Relaxed point defects in SrNb2Se4 (Cmm2)

Each is one defect in a periodic cell, named by the atoms that it adds and removes. Nearby atoms may have rearranged, and its site needn't be the most stable one. Unless it was free, the lattice is the bulk crystal's, which may come from another functional.

One Nb vacancy (Nb15Se32Sr8, charge +1), relaxed in r2SCAN+rVV10:
55
Lattice="3.5166 -7.7511 6.1072 3.5166 -7.7511 -6.1072 14.0663 0 0" pbc="T T T"
Sr 10.561 -7.749 -4.183
Sr 3.53 -7.592 -4.204
Se 5.276 -9.955 -3.12
Se 8.782 -9.977 -3.105
Se 12.325 -9.952 -3.022
Se 15.822 -9.936 -3.039
Se 8.817 -5.558 -3.04
Se 5.355 -5.525 -3.011
Se 12.281 -5.525 -3.047
Se 15.795 -5.453 -3.044
Sr 14.098 -7.696 -1.925
Sr 7.034 -7.824 -1.817
Nb 5.316 -11.678 -1.143
Nb 8.749 -11.707 -1.137
Nb 12.297 -11.63 -0.994
Nb 15.83 -11.61 -1.002
Nb 5.386 -3.883 -1.001
Nb 8.818 -3.866 -1.019
Nb 15.712 -3.851 -0.993
Nb 12.287 -3.848 -1.014
Se 7.023 -13.506 -0.389
Se 14.07 -13.297 -0.069
Se 3.508 -5.515 -0.126
Se 7.087 -2.19 -0.052
Se 10.476 -10.028 -0.031
Se 14.057 -9.955 0.036
Se 17.647 -9.999 -0.04
Se 10.556 -5.532 -0.036
Se 3.525 -2.253 -0.007
Se 14.005 -2.167 -0.028
Se 10.509 -13.289 0.06
Se 17.621 -13.241 0.081
Se 7.03 -10.196 0.058
Se 7.107 -5.531 0.063
Se 14.003 -5.516 0.059
Se 10.542 -2.2 0.069
Sr 3.519 -7.755 1.937
Sr 10.546 -7.769 1.947
Nb 14.058 -11.641 1.995
Nb 3.51 -3.896 1.96
Nb 10.553 -3.872 2.035
Nb 7.073 -3.84 1.996
Nb 14.03 -3.833 1.997
Nb 10.61 -11.622 2.087
Nb 17.527 -11.586 2.089
Se 5.333 -5.536 2.912
Se 15.765 -5.533 2.92
Se 12.362 -9.949 3.048
Se 15.759 -9.941 3.043
Se 8.832 -9.991 3.073
Se 5.214 -9.947 3.088
Se 8.791 -5.521 3.063
Se 12.312 -5.518 3.066
Sr 7.02 -7.791 4.148
Sr 14.101 -7.708 4.257

One Nb vacancy (Nb15Se32Sr8, charge -1, atomic moments summing to 1.6 μB), relaxed in r2SCAN+rVV10:
55
Lattice="3.5166 -7.7511 6.1072 3.5166 -7.7511 -6.1072 14.0663 0 0" pbc="T T T"
Sr 10.539 -7.745 -4.178
Sr 3.54 -7.579 -4.21
Se 5.272 -9.958 -3.116
Se 8.779 -9.974 -3.093
Se 15.806 -5.464 -3.053
Se 12.324 -9.94 -3.029
Se 15.823 -9.928 -3.039
Se 5.351 -5.545 -3.021
Se 8.801 -5.548 -3.035
Se 12.276 -5.526 -3.041
Sr 14.103 -7.688 -1.928
Sr 7.021 -7.844 -1.792
Nb 5.32 -11.688 -1.147
Nb 8.779 -11.717 -1.131
Nb 12.306 -11.622 -1.001
Nb 15.837 -11.607 -1.002
Nb 5.35 -3.874 -1.006
Nb 8.815 -3.857 -1.011
Nb 15.747 -3.852 -0.988
Nb 12.283 -3.847 -1.006
Se 7.028 -13.548 -0.415
Se 14.073 -13.291 -0.065
Se 3.513 -5.53 -0.109
Se 7.07 -2.179 -0.057
Se 10.488 -10.01 -0.045
Se 17.657 -9.998 -0.034
Se 14.065 -9.95 0.039
Se 10.549 -5.531 -0.032
Se 3.525 -2.236 0.015
Se 14.018 -2.168 -0.028
Se 10.542 -13.295 0.051
Se 17.615 -13.245 0.079
Se 7.033 -10.238 0.072
Se 7.092 -5.522 0.052
Se 14.009 -5.518 0.054
Se 10.543 -2.19 0.069
Nb 14.056 -11.637 2.001
Sr 3.523 -7.756 1.958
Sr 10.537 -7.777 1.955
Nb 3.511 -3.9 1.966
Nb 10.553 -3.865 2.031
Nb 7.073 -3.833 1.989
Nb 14.02 -3.834 1.995
Nb 10.596 -11.618 2.059
Nb 17.531 -11.589 2.091
Se 5.341 -5.541 2.91
Se 15.758 -5.539 2.912
Se 12.349 -9.948 3.049
Se 15.762 -9.942 3.05
Se 8.816 -9.963 3.06
Se 5.22 -9.941 3.082
Se 8.789 -5.517 3.058
Se 12.306 -5.519 3.066
Sr 7.011 -7.8 4.149
Sr 14.106 -7.705 4.248

One Nb vacancy (Nb15Se32Sr8, charge -5), relaxed in r2SCAN+rVV10:
55
Lattice="3.5166 -7.7511 6.1072 3.5166 -7.7511 -6.1072 14.0663 0 0" pbc="T T T"
Sr 10.534 -7.74 -4.169
Sr 3.557 -7.576 -4.2
Se 5.273 -9.95 -3.108
Se 8.774 -9.955 -3.093
Se 15.83 -9.938 -3.059
Se 15.816 -5.51 -3.069
Se 12.325 -9.934 -3.049
Se 5.35 -5.554 -3.032
Se 8.79 -5.549 -3.035
Se 12.285 -5.537 -3.041
Sr 14.114 -7.693 -1.938
Sr 7.02 -7.855 -1.8
Nb 8.803 -11.674 -1.112
Nb 19.318 -11.673 -1.118
Nb 12.307 -11.611 -1.006
Nb 15.821 -11.612 -1.006
Nb 5.351 -3.875 -0.981
Nb 8.797 -3.863 -0.999
Nb 12.301 -3.862 -0.991
Nb 15.749 -3.877 -0.979
Se 7.021 -13.51 -0.342
Se 14.06 -13.295 -0.058
Se 10.513 -9.969 -0.066
Se 17.613 -9.971 -0.062
Se 3.517 -5.542 -0.096
Se 7.061 -2.157 -0.061
Se 10.551 -13.282 0.03
Se 14.065 -9.943 0.049
Se 10.542 -5.542 -0.03
Se 3.518 -2.239 0.011
Se 14.036 -2.16 -0.038
Se 17.574 -13.265 0.065
Se 7.024 -10.173 0.1
Se 14.017 -5.559 0.061
Se 7.081 -5.548 0.06
Se 10.549 -2.197 0.056
Nb 10.616 -11.598 2.028
Nb 14.055 -11.634 2.026
Nb 17.524 -11.593 2.034
Sr 3.537 -7.783 1.97
Sr 10.536 -7.793 1.968
Nb 3.514 -3.9 1.967
Nb 10.55 -3.874 2.021
Nb 7.049 -3.83 1.97
Nb 14.052 -3.844 1.965
Se 5.328 -5.543 2.945
Se 15.782 -5.549 2.937
Se 15.782 -9.951 3.065
Se 5.248 -9.948 3.056
Se 8.819 -9.943 3.061
Se 12.352 -9.935 3.071
Se 8.777 -5.523 3.051
Se 12.311 -5.533 3.052
Sr 7 -7.824 4.136
Sr 14.127 -7.686 4.231

One Nb vacancy (Nb15Se32Sr8, charge -4, atomic moments summing to 0.8 μB), relaxed in r2SCAN+rVV10:
55
Lattice="3.5166 -7.7511 6.1072 3.5166 -7.7511 -6.1072 14.0663 0 0" pbc="T T T"
Sr 10.534 -7.741 -4.178
Sr 3.553 -7.574 -4.206
Se 5.27 -9.958 -3.111
Se 8.777 -9.962 -3.095
Se 15.829 -9.933 -3.056
Se 15.819 -5.506 -3.059
Se 12.324 -9.933 -3.045
Se 5.35 -5.563 -3.022
Se 8.793 -5.552 -3.034
Se 12.282 -5.539 -3.041
Sr 14.112 -7.691 -1.935
Sr 7.016 -7.863 -1.79
Nb 8.789 -11.691 -1.12
Nb 19.347 -11.682 -1.127
Nb 12.304 -11.612 -1.007
Nb 15.828 -11.609 -1.009
Nb 5.346 -3.872 -0.978
Nb 8.801 -3.861 -1.003
Nb 12.299 -3.857 -0.997
Nb 15.754 -3.869 -0.972
Se 7.023 -13.515 -0.368
Se 14.063 -13.289 -0.062
Se 10.5 -9.979 -0.059
Se 17.633 -9.979 -0.054
Se 3.516 -5.539 -0.099
Se 7.064 -2.16 -0.063
Se 10.547 -13.285 0.038
Se 14.066 -9.946 0.045
Se 10.544 -5.536 -0.03
Se 3.52 -2.234 0.019
Se 14.031 -2.156 -0.039
Se 17.585 -13.261 0.066
Se 7.027 -10.224 0.092
Se 14.014 -5.551 0.056
Se 7.084 -5.544 0.054
Se 10.548 -2.195 0.059
Nb 10.609 -11.606 2.044
Nb 14.055 -11.635 2.016
Sr 3.535 -7.77 1.965
Sr 10.534 -7.784 1.964
Nb 3.514 -3.902 1.963
Nb 10.55 -3.87 2.026
Nb 7.061 -3.83 1.969
Nb 14.035 -3.841 1.965
Nb 17.526 -11.596 2.057
Se 5.337 -5.542 2.928
Se 15.77 -5.544 2.923
Se 5.24 -9.932 3.072
Se 8.819 -9.931 3.073
Se 12.352 -9.933 3.063
Se 15.778 -9.945 3.06
Se 8.779 -5.519 3.052
Se 12.309 -5.527 3.054
Sr 7.002 -7.815 4.146
Sr 14.122 -7.694 4.233

One Se vacancy (Nb16Se31Sr8, charge -2), relaxed in r2SCAN+rVV10:
55
Lattice="3.5166 -7.7511 6.1072 3.5166 -7.7511 -6.1072 14.0663 0 0" pbc="T T T"
Sr 17.569 -7.782 -4.251
Sr 10.574 -7.788 -4.232
Se 12.325 -10.01 -3.068
Se 15.813 -9.999 -3.065
Se 8.78 -5.575 -3.059
Se 12.32 -5.605 -3.057
Se 5.207 -9.878 -2.971
Se 8.868 -9.893 -2.969
Se 5.221 -5.583 -3.011
Se 15.866 -5.612 -3.017
Sr 7.072 -7.761 -1.926
Sr 14.046 -7.783 -1.908
Nb 5.264 -11.604 -0.983
Nb 8.795 -11.616 -0.975
Nb 12.3 -11.647 -0.995
Nb 15.848 -11.635 -0.997
Nb 8.756 -3.956 -0.981
Nb 12.336 -3.958 -1.003
Nb 1.945 -3.89 -1.028
Nb 5.066 -3.896 -0.993
Se 14.072 -13.309 -0.066
Se 6.971 -2.274 -0.068
Se 14.116 -2.275 -0.08
Se 7.025 -13.282 -0.05
Se 17.599 -13.325 0.028
Se 10.567 -9.968 0.006
Se 17.567 -9.937 0.041
Se 10.547 -5.629 -0.032
Se 10.549 -2.292 0.016
Se 10.536 -13.312 0.055
Se 7.029 -9.952 0.091
Se 14.07 -9.994 0.073
Se 6.834 -5.601 0.08
Se 14.249 -5.591 0.069
Se 3.504 -2.125 0.102
Sr 3.577 -6.788 0.778
Nb 7.016 -11.656 2.04
Nb 14.08 -11.682 2.033
Nb 17.596 -11.679 2.024
Nb 10.535 -11.644 2.044
Sr 10.562 -7.783 2.034
Nb 6.98 -3.867 2.041
Nb 10.554 -3.942 2.008
Nb 14.121 -3.861 2.033
Nb 3.525 -3.687 2.135
Se 5.23 -10.002 3.044
Se 5.194 -5.495 3.046
Se 15.911 -5.492 3.025
Se 15.868 -10.05 3.06
Se 8.76 -9.984 3.099
Se 12.334 -10.023 3.11
Se 8.741 -5.559 3.06
Se 12.367 -5.553 3.061
Sr 6.866 -7.769 4.127
Sr 14.264 -7.774 4.115

One Se vacancy (Nb16Se31Sr8, charge -4), loosely relaxed in r2SCAN+rVV10:
55
Lattice="3.5166 -7.7511 6.1072 3.5166 -7.7511 -6.1072 14.0663 0 0" pbc="T T T"
Sr 10.595 -7.786 -4.233
Sr 17.563 -7.768 -4.219
Se 12.322 -10.005 -3.071
Se 8.768 -5.582 -3.07
Se 15.809 -9.987 -3.047
Se 5.198 -9.872 -2.975
Se 8.853 -9.871 -3.024
Se 5.246 -5.574 -2.987
Se 12.315 -5.614 -3.042
Se 15.858 -5.612 -2.982
Sr 7.075 -7.794 -1.916
Sr 14.059 -7.774 -1.904
Nb 8.778 -11.613 -1.013
Nb 12.303 -11.64 -0.987
Nb 15.858 -11.639 -0.976
Nb 19.312 -11.624 -0.996
Nb 12.318 -3.956 -0.989
Nb 1.878 -3.912 -0.958
Nb 5.219 -3.864 -0.978
Nb 8.748 -3.949 -0.988
Se 14.064 -13.311 -0.063
Se 14.091 -2.267 -0.058
Se 7.034 -2.219 -0.088
Se 7.024 -13.284 -0.035
Se 10.52 -13.305 0.043
Se 17.597 -13.344 0.048
Se 10.548 -9.959 -0.016
Se 10.529 -5.628 -0.029
Se 10.549 -2.287 0.022
Se 7.016 -9.98 0.091
Se 14.079 -9.981 0.075
Se 17.579 -9.939 0.05
Se 6.885 -5.631 0.08
Se 14.183 -5.608 0.098
Se 3.522 -2.163 0.075
Sr 3.692 -6.739 0.671
Nb 14.081 -11.685 2.031
Nb 17.595 -11.682 2.035
Nb 10.532 -11.631 2.041
Sr 10.555 -7.779 2.024
Nb 6.974 -3.858 1.978
Nb 10.552 -3.939 2.017
Nb 7.016 -11.659 2.083
Nb 14.102 -3.867 2.052
Nb 3.475 -3.715 2.13
Se 5.191 -5.512 3.018
Se 15.892 -5.532 3.006
Se 5.228 -10.011 3.075
Se 12.345 -10.01 3.088
Se 15.863 -10.05 3.063
Se 8.772 -9.949 3.082
Se 8.726 -5.552 3.053
Se 12.349 -5.562 3.082
Sr 6.873 -7.77 4.102
Sr 14.242 -7.773 4.122

One Se vacancy (Nb16Se31Sr8, charge -1, atomic moments summing to 0.8 μB), relaxed in r2SCAN+rVV10:
55
Lattice="3.5166 -7.7511 6.1072 3.5166 -7.7511 -6.1072 14.0663 0 0" pbc="T T T"
Sr 10.577 -7.78 -4.236
Sr 17.567 -7.769 -4.237
Se 12.318 -10.016 -3.071
Se 15.815 -9.998 -3.065
Se 8.784 -5.577 -3.068
Se 12.322 -5.597 -3.061
Se 5.222 -9.893 -2.986
Se 8.853 -9.913 -2.991
Se 5.221 -5.571 -2.989
Se 15.866 -5.59 -2.989
Sr 7.085 -7.764 -1.926
Sr 14.033 -7.794 -1.912
Nb 5.267 -11.606 -0.986
Nb 8.789 -11.617 -0.979
Nb 12.299 -11.648 -0.996
Nb 15.847 -11.635 -0.997
Nb 8.762 -3.959 -0.991
Nb 12.334 -3.951 -1.01
Nb 1.902 -3.86 -0.993
Nb 5.114 -3.873 -0.968
Se 14.072 -13.308 -0.069
Se 6.995 -2.271 -0.069
Se 14.094 -2.257 -0.078
Se 7.025 -13.278 -0.04
Se 17.602 -13.317 0.035
Se 10.563 -9.972 0.002
Se 17.572 -9.942 0.033
Se 10.552 -5.623 -0.034
Se 10.547 -2.295 0.019
Se 10.531 -13.306 0.056
Se 7.028 -9.959 0.091
Se 14.069 -9.995 0.07
Se 6.857 -5.598 0.073
Se 14.229 -5.582 0.063
Se 3.512 -2.123 0.095
Sr 3.563 -6.858 0.815
Nb 14.081 -11.68 2.027
Nb 17.599 -11.67 2.03
Nb 10.534 -11.644 2.047
Sr 10.568 -7.782 2.024
Nb 6.989 -3.881 2.017
Nb 10.556 -3.943 2.01
Nb 14.11 -3.866 2.013
Nb 7.018 -11.65 2.054
Nb 3.516 -3.725 2.091
Se 5.199 -5.5 3.042
Se 15.894 -5.499 3.025
Se 5.23 -9.991 3.053
Se 8.767 -9.983 3.106
Se 12.335 -10.024 3.102
Se 15.865 -10.039 3.051
Se 8.747 -5.56 3.057
Se 12.366 -5.553 3.062
Sr 6.882 -7.76 4.136
Sr 14.245 -7.78 4.137

One Se vacancy (Nb16Se31Sr8, charge -3, atomic moments summing to 0.7 μB), relaxed in r2SCAN+rVV10:
55
Lattice="3.5166 -7.7511 6.1072 3.5166 -7.7511 -6.1072 14.0663 0 0" pbc="T T T"
Sr 10.584 -7.782 -4.223
Sr 17.565 -7.773 -4.235
Se 12.327 -10.004 -3.06
Se 15.812 -9.993 -3.059
Se 8.773 -5.577 -3.064
Se 12.318 -5.606 -3.05
Se 5.205 -9.874 -2.98
Se 8.862 -9.885 -2.994
Se 5.231 -5.578 -2.99
Se 15.853 -5.617 -3.009
Sr 7.081 -7.778 -1.923
Sr 14.058 -7.774 -1.903
Nb 8.787 -11.618 -0.996
Nb 12.299 -11.644 -0.987
Nb 15.85 -11.636 -0.99
Nb 19.32 -11.614 -0.994
Nb 8.753 -3.951 -0.986
Nb 12.322 -3.951 -0.999
Nb 1.878 -3.903 -1.006
Nb 5.176 -3.884 -0.963
Se 14.067 -13.309 -0.062
Se 14.093 -2.266 -0.068
Se 7.013 -2.243 -0.063
Se 7.023 -13.284 -0.044
Se 17.596 -13.333 0.033
Se 10.553 -9.966 -0.001
Se 17.572 -9.937 0.04
Se 10.539 -5.626 -0.028
Se 10.546 -2.285 0.021
Se 10.526 -13.31 0.053
Se 7.021 -9.969 0.09
Se 14.073 -9.988 0.075
Se 6.883 -5.626 0.094
Se 14.198 -5.598 0.081
Se 3.507 -2.163 0.081
Sr 3.671 -6.738 0.689
Nb 14.079 -11.682 2.033
Nb 17.591 -11.677 2.024
Nb 10.53 -11.64 2.048
Sr 10.55 -7.784 2.032
Nb 6.989 -3.865 2.024
Nb 10.549 -3.937 2.015
Nb 14.111 -3.866 2.037
Nb 7.001 -11.661 2.06
Nb 3.514 -3.709 2.134
Se 5.201 -5.507 3.033
Se 15.905 -5.514 3.009
Se 5.223 -10.006 3.051
Se 8.758 -9.966 3.091
Se 12.336 -10.014 3.099
Se 15.863 -10.047 3.059
Se 8.74 -5.557 3.067
Se 12.356 -5.558 3.07
Sr 6.867 -7.776 4.117
Sr 14.255 -7.773 4.113

One interstitial Nb atom (Nb17Se32Sr8, charge +1), loosely relaxed in r2SCAN+rVV10:
57
Lattice="3.5166 -7.7511 6.1072 3.5166 -7.7511 -6.1072 14.0663 0 0" pbc="T T T"
Sr 10.581 -7.739 -4.159
Sr 17.486 -7.715 -4.152
Se 8.758 -5.542 -3.066
Se 5.16 -10.019 -3.049
Se 8.776 -9.99 -3.037
Se 15.785 -9.957 -3.03
Se 12.332 -9.931 -3.007
Se 5.203 -5.474 -2.975
Se 12.3 -5.508 -3.03
Se 15.773 -5.474 -3.04
Sr 6.938 -7.847 -2.408
Sr 14.06 -7.742 -1.865
Nb 19.289 -11.661 -1.011
Nb 8.764 -11.644 -1.006
Nb 12.285 -11.619 -0.98
Nb 15.79 -11.626 -0.989
Nb 1.741 -3.799 -0.997
Nb 12.33 -3.812 -1.011
Nb 5.172 -3.714 -0.981
Nb 8.716 -4.039 -0.901
Se 6.995 -13.306 -0.051
Se 17.553 -9.96 -0.06
Se 14.033 -13.297 -0.039
Se 6.978 -9.996 -0.037
Se 10.516 -9.989 -0.036
Se 8.105 -6.844 0.009
Se 3.451 -5.551 -0.026
Se 10.717 -5.483 -0.011
Se 14.071 -5.484 0.031
Se 7.052 -2.205 -0.034
Se 14.043 -2.146 -0.038
Se 10.519 -13.307 0.053
Se 17.538 -13.289 0.084
Se 14.031 -9.966 0.088
Se 10.463 -2.263 0.05
Se 3.443 -2.1 0.13
Nb 6.039 -5.751 0.525
Sr 17.438 -7.809 1.948
Sr 10.525 -7.739 1.901
Nb 6.986 -11.607 1.985
Nb 10.505 -11.635 2.019
Nb 14.029 -11.649 2.033
Nb 17.534 -11.585 2.022
Nb 3.451 -3.871 2.028
Nb 14.004 -3.858 2.006
Nb 6.991 -3.805 2.041
Nb 10.543 -3.877 2.05
Se 5.244 -9.931 3.037
Se 8.768 -9.934 2.984
Se 5.187 -5.599 3.031
Se 15.746 -5.545 3.042
Se 12.252 -10.056 3.15
Se 15.741 -9.952 3.053
Se 8.764 -5.478 3.08
Se 12.286 -5.536 3.072
Sr 7.056 -7.752 4.151
Sr 13.995 -7.754 4.244

One interstitial Nb atom (Nb17Se32Sr8, charge +3), relaxed in r2SCAN+rVV10:
57
Lattice="3.5166 -7.7511 6.1072 3.5166 -7.7511 -6.1072 14.0663 0 0" pbc="T T T"
Sr 10.667 -7.747 -3.929
Sr 17.513 -7.714 -3.884
Se 8.77 -5.534 -3.054
Se 12.311 -10.057 -3.01
Se 5.283 -9.969 -3.023
Se 8.776 -10.036 -3.024
Se 15.754 -9.983 -3.045
Se 5.241 -5.495 -3.002
Se 12.357 -5.414 -3.037
Se 15.768 -5.38 -3.025
Sr 7.038 -7.75 -1.906
Sr 14.078 -7.71 -1.861
Nb 8.737 -11.78 -1.053
Nb 12.273 -11.778 -1.049
Nb 15.79 -11.663 -1.034
Nb 19.332 -11.69 -1.036
Nb 5.222 -3.763 -1.036
Nb 8.757 -3.826 -1.04
Nb 1.699 -3.67 -1.045
Nb 12.296 -3.708 -1.05
Se 10.57 -5.451 -0.155
Se 10.509 -10.132 -0.129
Se 17.573 -9.979 -0.145
Se 3.426 -5.373 -0.121
Se 14.047 -1.929 -0.064
Se 7.006 -13.472 -0.034
Se 10.413 -13.493 0.008
Se 14.089 -13.372 -0.007
Se 7.042 -10.068 -0.014
Se 13.982 -10.044 -0.007
Se 6.966 -5.464 -0.009
Se 14.044 -5.358 -0.02
Se 7.028 -2.17 0.02
Se 3.405 -2.016 0.049
Se 17.554 -13.26 0.086
Se 10.478 -2.159 0.057
Sr 10.623 -7.764 1.639
Sr 17.502 -7.707 1.695
Nb 10.508 -11.682 1.97
Nb 7.034 -11.614 2.017
Nb 14.032 -11.634 1.999
Nb 17.586 -11.499 1.995
Nb 3.481 -3.856 2.003
Nb 7.002 -3.9 2.023
Nb 10.537 -3.892 1.968
Nb 14.055 -3.781 1.982
Se 8.799 -9.958 2.937
Se 8.781 -5.591 2.922
Se 12.257 -9.971 2.995
Se 15.761 -9.88 2.958
Se 5.336 -9.725 3.038
Se 5.26 -5.694 3.027
Se 12.315 -5.521 2.978
Se 15.768 -5.509 2.967
Sr 14.041 -7.714 4.211
Sr 8.732 -7.762 4.948
Nb 5.176 -7.621 5.014

One interstitial Nb atom (Nb17Se32Sr8, charge -1), relaxed in r2SCAN+rVV10:
57
Lattice="3.5166 -7.7511 6.1072 3.5166 -7.7511 -6.1072 14.0663 0 0" pbc="T T T"
Se 7.082 -7.282 -5.237
Sr 10.304 -7.636 -4.373
Sr 3.754 -7.749 -4.344
Se 8.737 -9.924 -3.185
Se 12.274 -9.787 -3.242
Se 15.843 -5.616 -3.18
Se 5.314 -10.031 -3.1
Se 15.871 -9.912 -3.127
Se 5.326 -5.483 -3.128
Se 12.231 -5.546 -3.11
Se 8.779 -5.413 -3.054
Sr 7.044 -7.701 -2.009
Sr 14.066 -7.719 -2.028
Nb 8.675 -11.379 -1.063
Nb 12.431 -11.259 -1.104
Nb 15.804 -4.042 -1.059
Nb 19.324 -11.61 -1.024
Nb 15.826 -11.533 -1.042
Nb 5.291 -3.943 -1.039
Nb 12.302 -3.908 -1.032
Nb 8.801 -3.81 -1.003
Nb 10.617 -13.158 -0.704
Se 7.068 -13.215 -0.11
Se 13.992 -13.106 -0.11
Se 17.594 -9.944 -0.054
Se 10.523 -9.749 -0.14
Se 3.561 -5.68 -0.093
Se 14.107 -2.294 -0.105
Se 6.985 -2.204 -0.102
Se 17.531 -13.286 -0.032
Se 14.01 -5.617 0.043
Se 7.081 -5.524 0.048
Se 10.508 -5.504 -0.041
Se 3.472 -2.444 -0.036
Se 10.602 -2.176 0.006
Se 6.893 -9.814 0.109
Se 14.207 -9.742 0.116
Nb 10.589 -11.587 1.796
Sr 10.521 -7.68 1.94
Nb 17.54 -11.669 1.96
Nb 7.036 -11.63 1.966
Nb 14.054 -11.54 1.997
Sr 3.553 -7.773 1.961
Nb 3.552 -3.969 1.989
Nb 14.069 -3.892 1.98
Nb 7.023 -3.825 2.005
Nb 10.521 -3.808 2.001
Se 5.201 -10.104 3.032
Se 8.883 -10.045 2.964
Se 12.265 -9.918 3.014
Se 15.823 -5.565 3.048
Se 15.851 -9.979 3.067
Se 12.272 -5.476 3.052
Se 5.394 -5.562 3.182
Se 8.72 -5.467 3.16
Sr 7.049 -8.164 3.992
Sr 14.042 -7.755 4.108

One interstitial Nb atom (Nb17Se32Sr8, charge -3), loosely relaxed in r2SCAN+rVV10:
57
Lattice="3.5166 -7.7511 6.1072 3.5166 -7.7511 -6.1072 14.0663 0 0" pbc="T T T"
Sr 3.547 -7.798 -4.247
Sr 10.512 -7.756 -4.154
Se 5.254 -5.578 -3.203
Se 5.288 -10.023 -3.081
Se 15.809 -5.586 -3.142
Se 15.886 -9.963 -3.035
Se 8.667 -9.89 -3.04
Se 8.725 -5.496 -3.006
Se 12.264 -5.54 -3.007
Se 12.476 -9.692 -2.919
Sr 14.268 -7.702 -1.832
Sr 6.989 -7.62 -1.807
Nb 5.008 -3.808 -1.338
Nb 19.288 -11.79 -1.122
Nb 8.809 -11.633 -1.03
Nb 15.808 -11.632 -0.991
Nb 15.753 -3.959 -1.036
Nb 12.216 -3.854 -0.991
Nb 8.632 -3.838 -0.978
Nb 12.378 -11.502 -0.912
Se 7.051 -13.417 -0.179
Se 3.529 -5.637 -0.15
Se 6.927 -10.171 -0.145
Se 17.622 -10.038 -0.079
Se 10.513 -9.905 -0.06
Se 14.029 -2.254 -0.077
Se 17.509 -13.373 0.025
Se 10.613 -13.256 0.024
Se 14.047 -13.261 0.017
Se 13.936 -5.55 0.049
Se 10.386 -5.454 -0.008
Se 6.796 -2.36 0.026
Se 3.355 -2.211 -0.017
Se 14.145 -9.888 0.141
Se 10.449 -2.156 0.063
Nb 6.339 -5.032 0.54
Se 7.072 -7.394 1.057
Nb 6.997 -11.709 1.87
Sr 3.771 -7.789 1.852
Sr 10.351 -7.672 1.864
Nb 3.454 -3.937 1.932
Nb 17.549 -11.673 1.989
Nb 10.5 -11.583 1.975
Nb 14.064 -3.897 1.998
Nb 14.043 -11.598 2.061
Nb 10.539 -3.795 2.096
Nb 7.238 -3.644 2.384
Se 8.687 -9.905 2.826
Se 15.812 -5.659 2.917
Se 5.271 -10.078 3.031
Se 5.302 -5.455 3.036
Se 15.852 -9.962 3.059
Se 12.213 -9.905 3.075
Se 12.271 -5.529 3.05
Se 8.866 -5.42 3.232
Sr 14.052 -7.793 4.11
Sr 7.038 -7.738 4.11

One interstitial Nb atom (Nb17Se32Sr8, charge +2, atomic moments summing to 2.3 μB), relaxed in r2SCAN+rVV10:
57
Lattice="3.5166 -7.7511 6.1072 3.5166 -7.7511 -6.1072 14.0663 0 0" pbc="T T T"
Sr 17.508 -7.716 -3.975
Sr 10.652 -7.745 -3.946
Se 15.763 -9.977 -3.053
Se 8.759 -5.531 -3.06
Se 8.764 -9.998 -3.036
Se 12.321 -10.028 -3.023
Se 5.272 -9.946 -3.043
Se 5.247 -5.505 -3.022
Se 12.349 -5.446 -3.048
Se 15.773 -5.42 -3.033
Sr 7.023 -7.74 -1.894
Sr 14.089 -7.72 -1.861
Nb 12.276 -11.74 -1.06
Nb 19.324 -11.65 -1.052
Nb 12.293 -3.753 -1.061
Nb 8.736 -11.706 -1.049
Nb 15.797 -11.653 -1.036
Nb 5.23 -3.785 -1.046
Nb 8.749 -3.828 -1.047
Nb 1.706 -3.739 -1.037
Se 6.982 -13.41 -0.063
Se 10.517 -10.087 -0.125
Se 17.56 -9.962 -0.118
Se 10.549 -5.462 -0.146
Se 3.448 -5.418 -0.103
Se 14.029 -2.004 -0.077
Se 10.442 -13.439 0
Se 14.08 -13.357 -0.018
Se 7.027 -10.028 0.004
Se 13.993 -10.037 0
Se 6.97 -5.464 0.008
Se 14.039 -5.402 -0.004
Se 7.021 -2.16 0.003
Se 10.491 -2.173 0.04
Se 3.435 -2.066 0.033
Se 17.567 -13.254 0.065
Sr 10.608 -7.754 1.664
Sr 17.549 -7.71 1.795
Nb 10.513 -11.658 1.975
Nb 7.031 -11.62 2.014
Nb 14.032 -11.637 2.004
Nb 17.576 -11.524 2.003
Nb 3.476 -3.856 2.008
Nb 7.007 -3.874 2.03
Nb 10.535 -3.888 1.97
Nb 14.054 -3.793 1.985
Se 8.789 -9.954 2.946
Se 8.771 -5.577 2.931
Se 12.264 -9.959 2.996
Se 15.766 -9.896 2.972
Se 5.32 -9.801 3.038
Se 5.269 -5.628 3.03
Se 12.31 -5.523 2.985
Se 15.771 -5.508 2.981
Sr 14.05 -7.715 4.205
Sr 8.719 -7.753 4.95
Nb 5.184 -7.704 5.059

One interstitial Nb atom (Nb17Se32Sr8, charge -2, atomic moments summing to 0.8 μB), loosely relaxed in r2SCAN+rVV10:
57
Lattice="3.5166 -7.7511 6.1072 3.5166 -7.7511 -6.1072 14.0663 0 0" pbc="T T T"
Sr 3.543 -7.801 -4.238
Sr 10.511 -7.75 -4.171
Se 5.252 -5.565 -3.186
Se 5.281 -10.027 -3.074
Se 15.811 -5.588 -3.125
Se 15.866 -9.972 -3.043
Se 8.654 -9.867 -3.013
Se 8.73 -5.5 -3.013
Se 12.268 -5.544 -3.021
Se 12.466 -9.718 -2.944
Sr 14.234 -7.7 -1.839
Sr 6.986 -7.631 -1.814
Nb 4.995 -3.786 -1.312
Nb 19.284 -11.792 -1.114
Nb 8.796 -11.64 -1.025
Nb 15.802 -11.636 -0.994
Nb 15.768 -3.951 -1.025
Nb 12.227 -3.86 -1.007
Nb 8.665 -3.832 -0.995
Nb 12.367 -11.504 -0.915
Se 7.042 -13.418 -0.166
Se 6.918 -10.174 -0.133
Se 17.614 -10.04 -0.082
Se 10.509 -9.914 -0.054
Se 3.55 -5.62 -0.124
Se 14.03 -2.258 -0.074
Se 17.505 -13.373 0.026
Se 10.607 -13.258 0.029
Se 14.039 -13.257 0.009
Se 10.405 -5.471 -0.035
Se 6.816 -2.361 0.028
Se 3.359 -2.187 0.004
Se 10.467 -2.162 0.049
Se 14.141 -9.893 0.132
Se 13.952 -5.548 0.05
Nb 6.394 -5.049 0.499
Se 7.085 -7.404 1.056
Sr 3.767 -7.795 1.849
Nb 6.989 -11.707 1.883
Sr 10.355 -7.67 1.865
Nb 3.476 -3.921 1.944
Nb 17.554 -11.674 1.991
Nb 10.512 -11.584 1.98
Nb 14.06 -3.898 2.001
Nb 14.045 -11.599 2.058
Nb 10.534 -3.815 2.055
Nb 7.162 -3.636 2.421
Se 8.69 -9.908 2.831
Se 15.824 -5.646 2.917
Se 5.27 -10.075 3.037
Se 5.296 -5.461 3.038
Se 12.267 -5.531 3.046
Se 15.855 -9.965 3.052
Se 12.22 -9.904 3.068
Se 8.846 -5.405 3.224
Sr 14.066 -7.782 4.102
Sr 7.036 -7.734 4.113
